Relaxed structures: P63/mmc TaS2(0001) on I41md NbP(001)

7 cells of TaS2(0001) on 6 of NbP(001), with [11-20] along [010]; the film is strained by +4.1% and −4.2% in the plane and +0.1% along its normal. The learned potential PET-MAD placed the film on the substrate, for up to three pairs of terminations. DFT then relaxed up to 6 Å on each side of the interface, with the rest of the substrate held and the rest of the film rigid, and the same atoms of each slab alone.

The interface (30 Nb, 30 P, 28 S and 14 Ta atoms), relaxed in r2SCAN+rVV10:
102
Lattice="3.3343 0 0 0 20.0058 0 0 0 38.4" pbc="T T F"
P 1.668 1.659 7.419
P 1.668 4.993 7.419
P 1.668 8.327 7.419
P 1.668 11.662 7.419
P 1.668 14.996 7.419
P 1.668 18.33 7.419
Nb 0.003 3.326 8.302
Nb 0.003 6.66 8.302
Nb 0.003 9.994 8.302
Nb 0.003 13.329 8.302
Nb 0.003 16.663 8.302
Nb 0.003 19.997 8.302
P 0.002 1.66 10.238
P 0.002 4.994 10.238
P 0.002 8.328 10.238
P 0.002 11.663 10.238
P 0.002 14.997 10.238
P 0.002 18.331 10.238
Nb 1.668 3.328 11.204
Nb 1.668 6.662 11.204
Nb 1.668 9.997 11.204
Nb 1.668 13.331 11.204
Nb 1.668 16.665 11.204
Nb 1.668 20 11.204
P 0 0 13.094
P 0 3.334 13.094
P 0 6.669 13.094
P 0 10.003 13.094
P 0 13.337 13.094
P 0 16.672 13.094
Nb 1.667 1.667 14.037
Nb 1.667 5.002 14.037
Nb 1.667 8.336 14.037
Nb 1.667 11.67 14.037
Nb 1.667 15.004 14.037
Nb 1.667 18.339 14.037
P 1.655 0.002 15.947
P 1.662 3.337 15.938
P 1.67 6.676 15.942
P 1.683 10.028 15.939
P 1.641 16.644 15.949
P 1.664 13.34 15.969
Nb 3.326 1.684 16.899
Nb 3.333 5.002 16.894
Nb 0.013 8.367 16.872
Nb 0.02 11.667 16.933
Nb 3.312 18.314 16.874
Nb 3.306 15.001 16.956
P 1.662 1.726 18.796
P 1.659 4.991 18.771
P 1.66 8.393 18.764
P 1.725 11.659 18.841
P 1.645 18.314 18.76
P 1.594 14.997 18.878
Nb 3.33 0.005 19.515
Nb 3.313 6.687 19.531
Nb 0 3.379 19.786
Nb 3.302 13.294 19.82
Nb 3.273 16.73 19.834
Nb 0.088 9.98 19.89
S 1.693 3.131 21.795
S 2.122 9.007 21.814
S 0.708 11.889 21.809
S 3.154 0.321 21.937
S 0.294 6.087 21.866
S 2.792 14.73 21.889
S 1.312 17.417 21.868
Ta 0.093 4.174 23.399
Ta 1.996 7.086 23.391
Ta 0.493 9.949 23.406
Ta 1.538 1.327 23.491
Ta 2.481 12.767 23.458
Ta 1.136 15.59 23.517
Ta 3.014 18.426 23.463
S 0.275 6.105 24.921
S 2.141 8.971 24.936
S 3.163 0.351 25.002
S 1.722 3.269 24.955
S 0.758 11.792 24.971
S 2.743 14.629 25.034
S 1.311 17.522 25.007
S 0.099 2.272 27.934
S 2.004 5.13 27.934
S 0.575 7.989 27.934
S 2.48 10.847 27.934
S 1.051 13.704 27.934
S 2.957 16.562 27.934
S 1.528 19.42 27.934
Ta 1.716 1.318 29.48
Ta 0.287 4.176 29.48
Ta 2.192 7.034 29.48
Ta 0.763 9.892 29.48
Ta 2.668 12.75 29.48
Ta 1.239 15.608 29.48
Ta 3.145 18.466 29.48
S 0.099 2.27 31.039
S 2.005 5.128 31.039
S 0.576 7.986 31.039
S 2.481 10.844 31.039
S 1.052 13.702 31.039
S 2.957 16.56 31.039
S 1.528 19.418 31.039

The strained slab of P63/mmc TaS2(0001) alone (28 S and 14 Ta atoms), relaxed in r2SCAN+rVV10:
42
Lattice="3.3343 0 0 0 20.0058 0 0 0 22.4" pbc="T T F"
S 3.134 0.386 6.61
S 1.705 3.244 6.61
S 0.276 6.102 6.61
S 2.182 8.959 6.61
S 0.752 11.818 6.611
S 2.658 14.675 6.61
S 1.229 17.534 6.611
Ta 1.519 1.34 8.168
Ta 0.09 4.199 8.168
Ta 1.995 7.056 8.168
Ta 0.566 9.914 8.168
Ta 2.472 12.773 8.168
Ta 1.042 15.63 8.169
Ta 2.948 18.488 8.168
S 3.139 0.391 9.714
S 1.71 3.249 9.714
S 0.281 6.106 9.715
S 2.186 8.965 9.714
S 0.757 11.822 9.714
S 2.663 14.68 9.715
S 1.234 17.538 9.714
S 0.086 2.288 12.685
S 1.991 5.146 12.685
S 0.562 8.004 12.685
S 2.467 10.862 12.685
S 1.038 13.72 12.685
S 2.944 16.578 12.685
S 1.515 19.436 12.685
Ta 1.703 1.333 14.231
Ta 0.274 4.191 14.231
Ta 2.179 7.049 14.231
Ta 0.75 9.907 14.231
Ta 2.655 12.765 14.231
Ta 1.226 15.623 14.231
Ta 3.132 18.481 14.231
S 0.086 2.286 15.79
S 1.992 5.144 15.79
S 0.563 8.002 15.79
S 2.468 10.86 15.79
S 1.039 13.717 15.79
S 2.944 16.576 15.79
S 1.515 19.433 15.79
